Relaxed structures from a DFT study of interstitial H in amorphous InGaZnO4 of low density (5.24 g/cm³)

They can include metastable forms and reference structures, such as a clean host or a free molecule. Learned potentials proposed many of the starting structures, and made any amorphous part.

A periodic cell (Ga24HIn24O96Zn24, charge -1), relaxed in r2SCAN:
169
Lattice="13.3354 0 0 0 13.3354 0 0 0 13.3354" pbc="T T T"
O 13.232 5.03 0.095
Ga 11.112 1.24 0.176
O 6.144 8.941 0.169
H 1.736 9.88 0.24
O 1.381 12.974 0.309
In 13.24 9.827 0.368
O 9.336 1.789 0.456
O 4.637 3.269 0.471
In 0.981 6.698 0.494
O 6.731 0.463 0.574
Ga 8.967 3.587 0.563
Ga 5.565 4.885 0.576
O 3.013 6.951 0.607
Zn 7.319 7.362 0.565
O 11.185 10.082 0.591
O 4.435 11.34 0.558
Zn 0.212 3.293 0.775
O 7.182 3.933 1.027
Zn 5.025 13.045 1.012
Zn 6.12 2.232 1.154
O 1.818 2.521 1.405
O 8.879 12.297 1.527
Ga 2.064 0.701 1.551
O 11.64 0.204 1.655
O 0.02 8.116 1.679
In 5.562 10.046 1.788
In 10.837 11.603 1.937
O 12.117 2.862 2.148
In 3.372 3.69 2.127
O 3.784 0.554 2.199
O 9.545 4.342 2.158
O 4.847 5.272 2.265
O 7.684 6.718 2.354
O 3.986 8.884 2.476
O 12.976 10.771 2.5
O 1.977 5.327 2.628
In 7.581 0.033 2.693
In 3.574 6.838 2.718
Zn 7.729 4.829 2.824
Ga 12.52 1.251 2.908
O 0.844 0.403 2.989
O 6.343 1.648 3.048
O 5.954 11.918 2.969
Ga 11.082 4.129 3.088
O 2.506 11.453 3.169
O 12.299 5.527 3.344
Ga 13.191 9.007 3.255
O 6.858 9.31 3.312
Ga 0.767 11.925 3.39
Ga 2.993 9.745 3.735
Ga 0.659 4.931 3.829
Ga 7.561 7.705 3.88
O 10.442 11.345 3.987
In 4.141 12.644 3.96
O 3.983 3.071 4.092
O 1.44 8.931 4.185
O 0.656 3.147 4.327
O 6.894 4.11 4.419
Ga 5.771 2.674 4.46
O 11.978 8.532 4.491
O 11.912 1.034 4.617
O 8.233 0.209 4.75
O 10.783 3.609 4.788
O 3.513 7.246 4.835
In 6.554 10.691 4.801
Zn 12.095 6.645 4.934
O 9.022 8.239 4.905
Zn 10.434 9.61 4.907
O 4.237 10.498 4.876
In 2.374 2.278 5.107
O 6.57 6.792 5.209
O 0.246 11.835 5.168
O 2.978 0.349 5.294
Ga 9.542 12.334 5.252
O 0.671 5.891 5.446
Zn 12.372 2.761 5.466
Zn 1.759 7.573 5.618
O 8.345 11.073 5.837
O 5.653 12.388 5.81
Ga 12.412 13.112 5.82
Ga 7.16 5.136 5.916
O 8.945 5.501 5.927
Ga 6.96 0.299 6.192
O 5.992 1.898 6.165
Zn 1.72 12.611 6.246
In 4.975 7.714 6.256
Ga 9.402 7.192 6.387
Zn 10.442 4.422 6.503
O 6.257 9.507 6.582
O 10.798 12.679 6.57
O 11.197 6.805 6.656
O 1.849 2.975 6.947
O 0.313 0.47 7.001
Zn 0.74 4.643 7.001
O 10.446 9.63 7.022
In 4.46 10.764 6.973
O 12.281 3.742 7.158
O 0.904 8.289 7.197
O 3.693 8.863 7.505
In 8.241 9.79 7.464
O 6.955 4.32 7.557
O 2.563 11.634 7.623
In 12.148 8.419 7.657
O 7.767 0.084 7.826
O 8.407 7.761 7.833
Zn 11.17 11.29 7.848
O 5.265 6.446 7.885
Zn 1.401 10.105 8.011
Ga 1.093 1.722 8.084
O 9.851 3.642 8.232
In 5.798 2.465 8.29
O 12.813 10.387 8.39
O 1.647 5.324 8.579
Ga 11.606 3.196 8.923
Ga 8.257 4.199 8.924
Zn 3.898 5.468 8.958
In 6.896 6.929 9.021
O 4.858 11.104 9.004
O 5.251 0.568 9.141
In 8.937 1.21 9.136
In 1.514 7.357 9.084
O 2.457 1.173 9.172
O 4.398 3.658 9.199
O 0.023 2.511 9.296
O 8.061 10.739 9.301
In 3.463 12.753 9.281
O 12.775 7.434 9.415
O 10.872 1.541 9.54
O 7.507 2.626 9.55
In 4.163 8.893 9.622
In 6.558 12.322 9.576
O 2.006 9.359 9.715
O 10.887 11.883 9.713
Zn 0.675 4.391 9.974
O 8.157 5.666 10.014
O 3.358 6.955 10.028
Zn 3.04 2.795 10.128
O 6.182 8.481 10.149
O 12.069 4.507 10.191
Zn 12.406 10.605 10.314
Ga 9.293 11.495 10.475
Zn 11.627 0.168 10.675
O 8.3 13.15 10.672
O 0.188 0.171 10.946
O 11.165 9.284 10.994
Ga 12.153 7.732 11.109
Zn 0.389 2.021 11.282
O 1.719 3.397 11.305
O 3.006 12.138 11.263
O 6.012 11.381 11.47
Zn 9.131 6.27 11.628
Zn 1.782 9.341 11.659
In 7.106 9.545 11.693
O 3.805 9.292 11.786
O 0.322 10.832 11.754
O 11.029 6.621 11.961
Ga 1.257 12.433 11.953
O 8.785 10.855 12.117
Ga 4.308 11.066 12.102
In 11.598 4.61 12.19
O 0.377 7.969 12.17
O 10.617 13.231 12.34
O 9.524 4.452 12.419
O 8.517 7.996 12.417
Zn 10.039 9.292 12.603
O 12.273 2.469 12.698
O 5.879 6.334 12.922
Zn 4.444 7.721 12.873
In 8.544 13.119 12.9

A periodic cell (Ga24HIn24O96Zn24, charge -1), relaxed in HSE06:
169
Lattice="13.3354 0 0 0 13.3354 0 0 0 13.3354" pbc="T T T"
O 13.242 5.038 0.086
Ga 11.101 1.245 0.163
O 6.142 8.946 0.187
O 1.446 13.083 0.229
H 1.692 9.94 0.325
O 9.334 1.808 0.439
In 13.223 9.833 0.367
O 4.638 3.281 0.504
In 0.959 6.72 0.486
O 4.459 11.326 0.546
O 6.72 0.468 0.566
Ga 8.973 3.601 0.566
Ga 5.562 4.891 0.596
O 2.976 6.971 0.644
Zn 7.314 7.363 0.575
O 11.181 10.114 0.582
Zn 0.214 3.304 0.79
O 7.189 3.95 1.026
Zn 5.013 13.041 0.999
Zn 6.136 2.243 1.155
O 1.828 2.55 1.444
Ga 2.076 0.731 1.549
O 8.866 12.325 1.518
O 11.613 0.201 1.64
O 13.298 8.106 1.656
In 5.562 10.045 1.799
In 10.81 11.609 1.931
O 3.786 0.538 2.202
O 12.134 2.856 2.17
In 3.379 3.71 2.155
O 9.558 4.336 2.163
O 4.833 5.295 2.27
O 7.696 6.731 2.369
O 4.008 8.877 2.499
O 12.966 10.767 2.507
In 7.561 0.025 2.694
O 1.995 5.323 2.682
In 3.561 6.843 2.743
Zn 7.748 4.839 2.828
O 0.824 0.377 2.936
Ga 12.508 1.226 2.891
O 6.363 1.657 3.048
O 5.945 11.915 2.973
Ga 11.085 4.11 3.101
Ga 13.19 9.002 3.232
O 2.506 11.444 3.165
O 6.858 9.32 3.325
O 12.3 5.497 3.38
Ga 0.768 11.916 3.378
Ga 2.995 9.745 3.731
Ga 0.665 4.923 3.858
Ga 7.565 7.717 3.893
O 10.41 11.329 3.962
In 4.129 12.637 3.955
O 4.004 3.073 4.103
O 1.454 8.889 4.13
O 0.685 3.151 4.373
O 6.909 4.114 4.424
Ga 5.793 2.675 4.463
O 11.988 8.53 4.471
O 11.931 1.014 4.605
O 8.23 0.198 4.74
O 10.763 3.564 4.786
In 6.543 10.697 4.804
Zn 12.108 6.655 4.947
O 3.532 7.248 4.856
O 9.027 8.23 4.916
Zn 10.445 9.596 4.899
O 4.22 10.513 4.882
In 2.411 2.305 5.142
O 6.582 6.789 5.216
O 0.265 11.84 5.157
Ga 9.54 12.325 5.238
O 2.968 0.364 5.261
Zn 12.374 2.747 5.456
O 0.673 5.892 5.463
Zn 1.761 7.573 5.608
O 8.33 11.086 5.834
O 5.653 12.384 5.807
Ga 12.426 13.1 5.811
Ga 7.17 5.135 5.922
O 8.951 5.509 5.974
Ga 6.962 0.293 6.186
O 5.991 1.887 6.162
Zn 1.735 12.624 6.239
In 4.996 7.698 6.268
Ga 9.417 7.2 6.407
Zn 10.403 4.354 6.5
O 10.81 12.657 6.539
O 6.26 9.505 6.565
O 11.21 6.846 6.665
O 0.313 0.461 6.997
O 1.853 2.961 6.972
Zn 0.723 4.625 7.011
O 10.448 9.637 7.019
In 4.462 10.742 6.97
O 12.263 3.719 7.158
O 0.907 8.307 7.186
In 8.245 9.805 7.444
O 6.959 4.282 7.539
O 3.733 8.845 7.516
O 2.575 11.629 7.607
In 12.158 8.436 7.665
O 7.756 0.124 7.828
O 8.416 7.792 7.839
O 5.322 6.443 7.895
Zn 11.159 11.294 7.854
Zn 1.391 10.12 8.017
Ga 1.084 1.702 8.093
In 5.809 2.45 8.286
O 9.835 3.637 8.252
O 12.806 10.392 8.396
O 1.625 5.326 8.579
Ga 11.597 3.185 8.926
Ga 8.238 4.205 8.921
Zn 3.943 5.458 8.957
In 6.923 6.975 9.037
In 1.527 7.352 9.044
O 4.861 11.108 8.983
O 5.249 0.563 9.148
O 2.449 1.139 9.169
In 8.909 1.224 9.156
O 4.403 3.636 9.181
O 0.009 2.49 9.293
O 8.059 10.78 9.255
In 3.472 12.738 9.266
O 12.8 7.457 9.41
O 10.843 1.534 9.526
O 7.492 2.639 9.565
In 4.166 8.881 9.627
In 6.545 12.318 9.576
O 2.024 9.342 9.689
O 10.866 11.87 9.721
Zn 0.683 4.368 9.973
O 8.155 5.678 10
O 3.362 6.95 9.991
Zn 3.06 2.753 10.121
O 12.075 4.478 10.201
O 6.181 8.497 10.166
Zn 12.394 10.611 10.322
Ga 9.263 11.508 10.467
Zn 11.605 0.167 10.66
O 8.274 13.156 10.679
O 0.163 0.155 10.937
O 11.181 9.276 11.009
Ga 12.168 7.733 11.1
O 3.008 12.113 11.235
Zn 0.384 2.005 11.285
O 1.731 3.365 11.286
O 5.998 11.356 11.45
Zn 9.146 6.273 11.621
Zn 1.767 9.339 11.621
In 7.094 9.54 11.723
O 0.342 10.829 11.747
O 3.782 9.282 11.793
O 11.049 6.611 11.931
Ga 1.263 12.436 11.926
O 8.766 10.845 12.097
Ga 4.301 11.052 12.095
In 11.61 4.612 12.188
O 0.383 7.98 12.169
O 10.586 13.25 12.327
O 9.547 4.468 12.438
O 8.512 7.994 12.425
Zn 10.033 9.303 12.596
O 12.274 2.472 12.713
O 5.859 6.34 12.945
Zn 4.419 7.719 12.905
In 8.533 13.151 12.901

A periodic cell (Ga24HIn24O96Zn24, charge -1), relaxed in r2SCAN:
169
Lattice="13.3354 0 0 0 13.3354 0 0 0 13.3354" pbc="T T T"
O 13.247 5.043 0.093
Ga 11.077 1.238 0.158
O 6.21 8.931 0.161
In 12.866 9.646 0.215
O 9.307 1.825 0.423
O 4.568 3.333 0.504
In 1.082 6.644 0.54
Zn 7.369 7.323 0.533
O 4.458 11.312 0.536
O 6.657 0.515 0.552
Ga 8.933 3.621 0.618
Ga 5.552 4.913 0.586
O 3.102 6.947 0.641
Zn 0.153 3.335 0.871
O 10.903 9.903 0.859
Zn 4.953 13.057 0.943
O 7.144 3.95 1.048
Zn 6.038 2.269 1.161
Ga 2.107 0.882 1.503
O 8.791 12.343 1.498
O 1.76 2.68 1.627
O 0.056 8.142 1.579
O 11.561 0.198 1.651
In 5.65 10.078 1.763
In 10.733 11.618 1.948
O 3.787 0.58 2.19
O 12.046 2.871 2.195
In 3.378 3.796 2.202
O 9.455 4.316 2.251
O 4.904 5.315 2.309
O 7.725 6.716 2.317
O 12.945 10.759 2.425
O 4.085 8.91 2.475
O 1.943 5.433 2.632
In 7.52 0.1 2.675
O 0.785 0.345 2.745
In 3.624 6.884 2.747
Ga 12.489 1.239 2.876
Zn 7.614 4.844 2.903
O 5.936 11.95 2.962
O 6.327 1.741 3.053
Ga 11.02 4.139 3.134
O 2.502 11.462 3.102
Ga 13.223 9.026 3.174
O 12.278 5.513 3.326
O 6.985 9.375 3.264
Ga 0.748 11.913 3.292
Ga 3.007 9.774 3.663
Ga 0.643 4.925 3.831
Ga 7.642 7.739 3.821
In 4.115 12.665 3.948
O 10.412 11.357 3.99
O 3.953 3.129 4.146
O 1.503 8.841 4.053
O 0.63 3.153 4.35
O 12.051 8.537 4.45
Ga 5.749 2.72 4.505
O 11.944 1.047 4.604
O 6.835 4.184 4.558
O 8.227 0.271 4.715
O 10.723 3.669 4.849
O 3.547 7.164 4.843
O 4.227 10.486 4.848
In 6.551 10.718 4.759
Zn 12.094 6.644 4.901
O 9.113 8.184 4.873
Zn 10.498 9.602 4.86
O 6.638 6.841 5.106
O 0.242 11.852 5.072
O 2.874 0.345 5.227
In 2.361 2.314 5.167
Ga 9.534 12.387 5.226
Zn 12.328 2.783 5.466
O 0.646 5.858 5.462
Zn 1.782 7.526 5.56
O 5.611 12.377 5.786
Ga 12.414 13.098 5.794
O 8.277 11.222 5.854
Ga 6.936 0.288 6.137
O 5.862 1.807 6.122
Ga 6.989 5.201 6.124
In 5.063 7.736 6.151
Zn 1.704 12.553 6.232
O 8.802 5.502 6.359
Ga 9.429 7.194 6.411
O 6.317 9.519 6.527
O 10.783 12.72 6.548
Zn 10.268 4.265 6.611
O 11.226 6.819 6.622
O 10.459 9.683 6.924
In 4.481 10.735 6.944
O 1.708 2.925 6.984
Zn 0.583 4.602 7.042
O 0.283 0.334 7.055
O 12.154 3.641 7.212
O 0.969 8.236 7.151
O 3.816 8.788 7.448
In 8.29 9.871 7.403
In 12.199 8.428 7.547
O 6.958 3.981 7.566
O 5.691 6.244 7.558
O 2.57 11.555 7.586
O 7.625 0.236 7.841
Zn 11.178 11.315 7.803
O 8.566 7.896 7.893
Zn 1.409 10.043 8.031
Ga 1.014 1.631 8.122
O 12.814 10.358 8.219
In 5.842 2.268 8.305
O 9.74 3.38 8.327
O 1.384 5.217 8.664
Zn 4.275 5.353 8.796
Ga 11.579 3.022 8.98
O 4.377 3.53 9.049
Ga 8.163 4.088 8.988
In 7.061 6.993 8.963
In 1.569 7.217 8.994
O 4.856 11.033 8.988
O 5.18 0.484 9.233
O 2.423 1.086 9.152
In 8.903 1.256 9.151
O 8.075 10.809 9.236
In 3.408 12.662 9.285
O 13.303 2.339 9.388
O 12.81 7.602 9.406
O 10.863 1.343 9.529
In 4.225 8.856 9.567
In 6.532 12.292 9.584
O 3.57 6.832 9.651
O 2.095 9.18 9.655
O 10.928 11.71 9.735
O 7.432 2.567 9.759
O 8.188 5.628 9.974
Zn 3.02 2.745 10.054
Zn 0.593 4.163 10.064
O 6.237 8.451 10.096
O 11.971 4.399 10.191
Zn 12.558 10.617 10.218
Ga 9.284 11.53 10.465
H 0.708 10.979 10.56
Zn 11.654 0.077 10.701
O 8.278 13.138 10.69
Ga 12.341 7.702 11.149
O 3.045 12.002 11.242
O 0.125 13.301 11.192
O 1.761 3.268 11.332
O 6.049 11.32 11.464
Zn 9.19 6.223 11.58
Zn 1.82 9.369 11.571
O 11.716 9.429 11.59
Zn 0.678 1.74 11.678
In 7.135 9.501 11.662
O 3.858 9.205 11.754
O 11.099 6.631 11.873
O 8.829 10.747 12.045
Ga 4.35 10.984 12.085
Ga 1.37 12.309 12.109
In 11.623 4.579 12.194
O 0.594 7.883 12.164
O 8.54 7.929 12.345
O 10.563 13.201 12.355
O 9.56 4.503 12.508
Zn 9.99 9.234 12.648
O 12.301 2.444 12.777
O 5.91 6.326 12.9
Zn 4.515 7.731 12.91
In 8.487 13.219 12.89
O 1.198 10.675 12.952
O 1.785 0.45 13.137

A periodic cell (Ga24HIn24O96Zn24, charge -1), relaxed in HSE06:
169
Lattice="13.3354 0 0 0 13.3354 0 0 0 13.3354" pbc="T T T"
O 13.237 5.054 0.12
Ga 11.064 1.258 0.161
O 6.214 8.928 0.18
In 12.833 9.803 0.275
O 9.299 1.874 0.413
In 1.082 6.667 0.443
O 6.609 0.558 0.528
O 4.548 3.357 0.536
O 4.491 11.3 0.515
Ga 8.927 3.664 0.636
Ga 5.529 4.929 0.618
Zn 7.364 7.312 0.555
O 3.076 6.959 0.677
O 10.859 9.977 0.85
Zn 0.14 3.358 0.921
Zn 4.914 13.066 0.905
O 7.138 3.979 1.059
Zn 6.03 2.302 1.17
Ga 2.101 0.882 1.498
O 0.045 8.173 1.457
O 8.713 12.406 1.459
O 1.762 2.675 1.632
O 11.503 0.199 1.652
In 5.643 10.073 1.77
In 10.609 11.662 1.929
O 3.771 0.555 2.191
O 12.043 2.856 2.228
In 3.364 3.801 2.232
O 9.457 4.323 2.273
O 4.878 5.33 2.329
O 7.728 6.726 2.346
O 12.974 10.733 2.397
O 4.101 8.899 2.495
In 7.46 0.109 2.684
O 0.749 0.312 2.686
O 1.963 5.407 2.695
In 3.593 6.882 2.773
Ga 12.464 1.209 2.871
Zn 7.618 4.858 2.927
O 5.917 11.949 2.969
O 6.32 1.766 3.06
Ga 13.245 8.985 3.104
O 2.495 11.44 3.102
Ga 11.014 4.122 3.159
O 6.978 9.391 3.275
Ga 0.746 11.899 3.277
O 12.281 5.479 3.357
Ga 3.009 9.759 3.668
Ga 7.638 7.758 3.837
Ga 0.649 4.912 3.868
In 4.092 12.651 3.94
O 1.516 8.776 3.985
O 10.38 11.363 3.96
O 3.948 3.128 4.162
O 0.647 3.148 4.397
O 12.047 8.524 4.355
Ga 5.744 2.734 4.52
O 11.949 1.026 4.599
O 6.829 4.195 4.581
O 8.213 0.269 4.702
Zn 10.518 9.596 4.832
In 6.537 10.732 4.758
O 10.7 3.625 4.859
Zn 12.111 6.66 4.898
O 3.561 7.187 4.862
O 9.115 8.19 4.877
O 4.203 10.506 4.855
O 6.655 6.847 5.127
O 0.248 11.851 5.054
O 2.861 0.354 5.195
In 2.379 2.324 5.207
Ga 9.527 12.391 5.215
Zn 12.322 2.765 5.468
O 0.645 5.86 5.481
Zn 1.786 7.522 5.572
O 8.265 11.237 5.837
O 5.61 12.38 5.787
Ga 12.423 13.084 5.787
Ga 6.927 0.299 6.13
O 5.85 1.812 6.125
Ga 7.004 5.204 6.146
In 5.082 7.728 6.163
Zn 1.714 12.555 6.221
O 8.813 5.513 6.389
Ga 9.44 7.205 6.412
O 6.322 9.524 6.503
O 10.791 12.7 6.524
Zn 10.244 4.225 6.615
O 11.237 6.867 6.607
O 10.468 9.699 6.899
In 4.489 10.726 6.943
O 0.295 0.347 7.026
O 1.731 2.927 7.016
Zn 0.572 4.597 7.067
O 12.144 3.626 7.217
O 0.975 8.243 7.161
In 8.296 9.882 7.366
In 12.207 8.45 7.545
O 3.859 8.787 7.454
O 6.969 3.971 7.576
O 5.727 6.245 7.571
O 2.583 11.555 7.573
O 7.606 0.314 7.835
Zn 11.167 11.318 7.818
O 8.573 7.924 7.884
Zn 1.412 10.048 8.043
Ga 1.018 1.621 8.126
O 12.814 10.369 8.214
In 5.865 2.255 8.316
O 9.735 3.372 8.346
O 1.335 5.24 8.692
Zn 4.297 5.339 8.808
Ga 11.576 3.006 8.986
Ga 8.164 4.089 8.999
In 7.092 7.011 8.957
In 1.545 7.224 9.037
O 4.86 11.034 8.975
O 4.4 3.512 9.059
O 8.094 10.901 9.141
O 5.186 0.476 9.245
O 2.417 1.051 9.154
In 8.89 1.263 9.165
In 3.422 12.646 9.273
O 13.293 2.316 9.376
O 12.781 7.643 9.389
O 10.844 1.326 9.522
O 3.564 6.826 9.622
In 4.233 8.833 9.562
O 2.115 9.182 9.648
In 6.521 12.28 9.592
O 7.438 2.575 9.783
O 10.928 11.694 9.759
O 8.197 5.638 9.962
Zn 3.05 2.697 10.059
Zn 0.596 4.131 10.071
O 6.253 8.453 10.086
O 11.97 4.356 10.223
Zn 12.578 10.609 10.22
Ga 9.263 11.53 10.449
H 0.74 11.05 10.505
Zn 11.636 0.073 10.711
O 8.259 13.135 10.709
Ga 12.393 7.684 11.152
O 3.073 11.993 11.229
O 1.776 3.235 11.32
O 0.088 13.302 11.277
O 6.067 11.276 11.444
Zn 9.208 6.219 11.575
Zn 1.834 9.322 11.573
Zn 0.694 1.729 11.736
O 3.874 9.188 11.747
O 11.826 9.411 11.663
In 7.135 9.454 11.688
O 11.124 6.637 11.855
O 0.745 7.692 11.958
O 8.855 10.626 11.95
Ga 4.37 10.963 12.069
Ga 1.397 12.303 12.082
In 11.636 4.59 12.208
O 8.546 7.89 12.38
O 10.51 13.242 12.361
O 9.586 4.526 12.538
Zn 10.024 9.189 12.629
O 12.304 2.452 12.815
In 8.447 0.02 12.88
O 5.89 6.327 12.924
Zn 4.498 7.724 12.936
O 1.198 10.656 12.907
O 1.851 0.423 13.127

A periodic cell (Ga24HIn24O96Zn24, charge -1), relaxed in r2SCAN:
169
Lattice="13.3354 0 0 0 13.3354 0 0 0 13.3354" pbc="T T T"
Ga 11.056 1.218 0.08
O 6.177 8.933 0.135
O 4.573 3.362 0.198
O 13.102 5.101 0.205
In 12.844 9.622 0.225
O 9.299 1.8 0.377
O 6.657 0.501 0.465
Ga 5.598 4.918 0.528
Zn 7.346 7.379 0.546
O 4.424 11.278 0.53
Ga 8.987 3.594 0.604
In 1.069 6.612 0.565
O 3.101 6.886 0.595
O 10.87 9.888 0.825
Zn 4.961 13.041 0.756
Zn 0.102 3.381 0.874
Zn 6.058 2.252 1.034
O 7.161 3.913 1.007
Ga 1.956 0.841 1.263
O 1.772 2.656 1.405
O 8.749 12.316 1.467
O 11.483 0.164 1.58
O 0.089 8.151 1.605
In 5.566 10.021 1.758
O 3.651 0.526 1.892
In 10.676 11.578 1.96
In 3.361 3.709 2.115
O 12.081 2.856 2.208
O 4.863 5.196 2.223
O 9.518 4.261 2.264
O 7.606 6.7 2.341
O 12.866 10.731 2.385
O 3.979 8.862 2.455
O 0.718 0.308 2.579
O 1.965 5.358 2.622
In 7.463 0.039 2.664
In 3.625 6.82 2.719
Ga 12.411 1.175 2.814
Zn 7.693 4.821 2.84
O 5.877 11.923 2.936
O 6.216 1.667 2.961
O 2.412 11.387 2.971
Ga 11.091 4.128 3.179
Ga 13.155 9.015 3.202
Ga 0.688 11.899 3.207
O 12.351 5.515 3.33
O 6.814 9.31 3.325
Ga 2.94 9.735 3.676
In 4.009 12.626 3.722
Ga 0.692 4.901 3.881
Ga 7.496 7.69 3.883
O 10.337 11.326 3.992
O 3.983 3.086 4.075
O 1.405 8.89 4.136
O 0.765 3.141 4.434
O 6.912 4.064 4.436
O 11.946 8.509 4.44
O 11.865 1.019 4.532
Ga 5.762 2.653 4.462
O 8.102 0.176 4.737
O 3.501 7.19 4.808
O 4.129 10.576 4.804
In 6.421 10.713 4.803
O 10.985 3.691 4.928
Zn 12.121 6.633 4.915
O 9.012 8.138 4.851
Zn 10.36 9.561 4.861
O 2.848 0.331 5.02
O 0.157 11.867 4.978
O 6.545 6.728 5.216
In 2.481 2.306 5.251
Ga 9.405 12.299 5.26
Zn 12.485 2.641 5.533
O 0.695 5.831 5.51
Zn 1.759 7.561 5.603
Ga 12.328 13.076 5.734
O 8.27 10.977 5.808
Ga 7.189 5.091 5.934
O 5.576 12.382 5.858
O 8.974 5.414 5.952
Zn 1.654 12.597 6.057
Ga 6.839 0.316 6.238
O 5.944 1.955 6.208
In 4.926 7.646 6.279
Ga 9.369 7.138 6.366
O 6.14 9.444 6.507
O 10.734 12.634 6.519
Zn 10.619 4.506 6.617
O 11.182 6.706 6.636
O 0.265 0.596 6.792
O 10.351 9.499 6.977
In 4.3 10.796 6.963
Zn 0.863 4.544 7.059
O 2.03 2.856 7.161
O 0.843 8.232 7.16
O 12.514 3.506 7.307
O 3.585 8.793 7.446
In 8.081 9.695 7.429
O 2.384 11.532 7.379
O 7.008 4.374 7.647
In 12.109 8.364 7.602
O 8.306 7.667 7.785
Zn 11.033 11.19 7.764
O 7.773 13.322 7.787
O 5.142 6.339 7.899
Zn 1.318 10.094 7.972
Ga 1.121 1.548 8.145
O 10.075 3.763 8.326
O 12.702 10.324 8.316
H 2.434 12.821 8.442
In 5.809 2.634 8.495
O 1.708 5.278 8.639
O 2.372 0.388 8.864
Ga 8.427 4.187 8.931
O 4.895 10.889 8.93
Ga 11.781 3.067 9.018
In 6.821 6.76 8.995
In 1.508 7.347 9.028
In 8.947 1.08 9.111
Zn 3.838 5.409 9.136
O 5.348 0.68 9.184
O 7.945 10.629 9.278
O 12.75 7.476 9.406
O 10.919 1.443 9.472
O 7.672 2.622 9.54
In 4.158 8.915 9.54
In 6.392 12.226 9.47
O 0.249 2.18 9.621
O 10.729 11.788 9.606
O 4.502 3.718 9.725
O 1.9 9.366 9.703
O 8.191 5.635 10.022
Zn 0.954 4.212 10.069
O 3.305 7.005 10.072
O 6.143 8.322 10.146
O 12.315 4.378 10.223
Zn 12.45 10.72 10.218
Ga 9.151 11.481 10.394
In 3.704 0.741 10.511
Zn 11.655 0.062 10.586
O 8.192 13.107 10.635
O 13.279 12.387 10.761
Ga 12.308 7.72 11.139
O 3.083 12.162 11.342
O 6.013 11.347 11.442
Zn 3.693 3.122 11.546
O 11.73 9.468 11.544
O 1.819 3.557 11.633
Zn 9.137 6.254 11.602
Zn 1.863 9.175 11.626
In 7.073 9.487 11.59
Zn 0.665 1.99 11.682
O 11.051 6.647 11.816
O 3.832 9.232 11.755
O 8.774 10.781 12.039
Ga 1.318 12.237 11.951
In 11.643 4.631 12.136
Ga 4.319 10.995 12.061
O 0.528 7.836 12.2
O 10.561 13.235 12.23
O 8.522 7.965 12.362
O 9.591 4.51 12.508
Zn 9.95 9.278 12.614
O 12.287 2.443 12.722
Zn 4.487 7.679 12.79
O 1.122 10.614 12.778
In 8.481 13.137 12.831
O 1.277 0.491 12.912
O 5.936 6.333 12.856
